Relaxed structures: C2/m BiSe2(100) on Pbcn CaB2O4(001)

1 cell of BiSe2(100) on 1 of CaB2O4(001), with [010] along [010]; the film is strained by +2.7% and −4.3% in the plane and +0.4% along its normal. The learned potential PET-MAD placed the film on the substrate, for up to three pairs of terminations. DFT then relaxed up to 6 Å on each side of the interface, with the rest of the substrate held and the rest of the film rigid, and the same atoms of each slab alone.

The interface (24 B, 16 Bi, 12 Ca, 48 O and 32 Se atoms), relaxed in r2SCAN+rVV10:
132
Lattice="4.2764 0 0 0 11.6217 0 0 0 60.48" pbc="T T F"
O 1.143 0.951 7.401
B 1.548 2.208 7.375
O 2.939 2.421 7.401
O 0.8 3.383 7.403
B 3.686 3.597 7.373
O 3.28 4.854 7.395
Ca 3.379 0.091 8.14
Ca 1.238 5.715 8.137
O 0.584 8.207 8.334
O 2.722 9.221 8.338
B 3.49 8.093 8.641
B 1.351 9.335 8.644
O 3.035 6.958 9.14
O 0.894 10.467 9.146
O 3.296 1.006 10.212
O 1.158 4.804 10.211
B 2.865 2.239 10.434
B 0.726 3.57 10.432
O 1.483 2.417 10.574
O 3.622 3.392 10.574
Ca 3.125 5.844 11.163
Ca 0.986 11.585 11.165
O 3.606 8.224 11.86
O 1.468 9.208 11.865
B 0.714 8.051 11.964
B 2.852 9.381 11.965
O 1.151 6.813 12.124
O 3.289 10.62 12.124
O 0.988 1.002 13.263
O 3.126 4.809 13.263
B 1.423 2.235 13.464
B 3.561 3.575 13.464
O 2.809 2.413 13.596
O 0.671 3.398 13.596
Ca 3.301 0 14.219
Ca 1.163 5.811 14.219
O 0.671 8.224 14.843
O 2.809 9.209 14.843
B 3.561 8.046 14.974
B 1.423 9.386 14.974
O 3.126 6.813 15.176
O 0.988 10.62 15.176
O 3.289 1.002 16.315
O 1.151 4.809 16.315
B 2.853 2.235 16.516
B 0.715 3.575 16.516
O 1.467 2.413 16.648
O 3.605 3.398 16.648
Ca 0.975 0 17.271
Ca 3.114 5.811 17.271
O 3.605 8.224 17.895
O 1.467 9.209 17.895
B 0.715 8.046 18.026
B 2.853 9.386 18.026
O 1.151 6.813 18.228
O 3.289 10.62 18.228
O 0.981 0.983 19.385
O 3.11 4.788 19.357
B 1.411 2.221 19.577
B 3.547 3.557 19.564
O 2.795 2.398 19.726
O 0.656 3.38 19.677
Ca 3.299 0 20.335
Ca 1.15 5.793 20.306
O 0.643 8.238 20.899
O 2.779 9.215 20.918
B 3.538 8.057 21.043
B 1.397 9.389 21.074
O 3.111 6.816 21.234
O 0.962 10.613 21.336
O 1.163 4.74 22.366
O 3.299 0.97 22.487
B 0.72 3.529 22.648
B 2.861 2.209 22.693
O 1.473 2.368 22.769
O 3.614 3.366 22.867
Ca 3.142 5.883 23.304
Ca 0.97 0.002 23.405
O 3.647 8.289 23.8
B 0.754 8.059 24.002
O 1.511 9.243 24.014
O 1.161 6.816 24.052
B 2.888 9.383 24.145
O 3.341 10.597 24.514
Se 1.009 1.345 26.132
Bi 3.304 11.272 26.811
Se 4.231 8.309 27.035
Se 0.04 5.648 28.905
Bi 1.933 7.769 28.874
Se 0.66 0.051 29.25
Se 0.188 9.734 30.528
Se 0.123 4.579 31.03
Bi 2.208 2.597 31.432
Se 2.292 7.245 32.113
Bi 2.273 9.914 32.627
Se 0.136 1.04 32.793
Se 2.272 3.915 33.832
Bi 0.132 6.658 34.001
Se 0.136 9.302 34.548
Bi 0.131 2.358 35.183
Se 2.273 0.389 35.527
Se 2.276 6.912 36.129
Se 2.273 4.794 37.178
Se 2.272 11.31 37.774
Bi 0.134 9.345 38.118
Se 0.135 2.397 38.759
Bi 0.135 5.041 39.307
Se 2.274 7.789 39.474
Se 0.134 10.664 40.512
Bi 2.271 1.786 40.681
Se 2.274 4.429 41.228
Bi 2.269 9.107 41.863
Se 0.135 7.138 42.207
Se 0.138 2.039 42.809
Se 0.135 11.543 43.858
Se 0.134 6.437 44.454
Bi 2.273 4.472 44.799
Se 2.273 9.146 45.439
Bi 2.273 0.169 45.987
Se 0.136 2.916 46.154
Se 2.272 5.791 47.192
Bi 0.132 8.535 47.362
Se 0.099 11.208 47.88
Bi 0.155 4.15 48.633
Se 2.286 2.224 49.006
Se 2.29 8.896 49.459
Se 1.72 6.773 50.508
Se 2.264 1.162 51.141
Bi 0.115 10.725 51.301
Se 0.428 4.311 51.924
Bi 3.91 6.691 52.346
Se 2.251 10.154 53.071

The strained slab of C2/m BiSe2(100) alone (16 Bi and 32 Se atoms), relaxed in r2SCAN+rVV10:
48
Lattice="4.2764 0 0 0 11.6217 0 0 0 40.32" pbc="T T F"
Bi 0.277 0.007 7.095
Se 3.958 8.643 7.157
Se 2.522 1.737 7.633
Bi 1.572 7.827 8.94
Se 4.153 5.586 8.95
Se 1.281 11.522 9.559
Se 0.168 9.66 10.724
Se 0.13 4.625 11.1
Bi 2.24 2.649 11.576
Se 2.3 7.239 12.276
Bi 2.262 9.913 12.781
Se 0.125 1.039 12.948
Se 2.262 3.914 13.987
Bi 0.122 6.657 14.156
Se 0.126 9.301 14.703
Bi 0.12 2.357 15.338
Se 2.262 0.388 15.682
Se 2.265 6.911 16.284
Se 2.263 4.793 17.333
Se 2.261 11.309 17.929
Bi 0.124 9.344 18.273
Se 0.124 2.397 18.914
Bi 0.124 5.04 19.462
Se 2.263 7.788 19.628
Se 0.124 10.663 20.667
Bi 2.26 1.785 20.836
Se 2.264 4.428 21.383
Bi 2.259 9.106 22.018
Se 0.124 7.137 22.362
Se 0.127 2.038 22.964
Se 0.124 11.542 24.013
Se 0.123 6.436 24.609
Bi 2.262 4.471 24.953
Se 2.263 9.146 25.594
Bi 2.262 0.168 26.142
Se 0.125 2.915 26.309
Se 2.262 5.79 27.347
Bi 0.122 8.534 27.517
Se 0.088 11.207 28.035
Bi 0.145 4.15 28.788
Se 2.275 2.223 29.161
Se 2.279 8.895 29.614
Se 1.71 6.772 30.663
Se 2.254 1.161 31.296
Bi 0.104 10.724 31.456
Se 0.418 4.31 32.079
Bi 3.9 6.69 32.501
Se 2.24 10.153 33.226
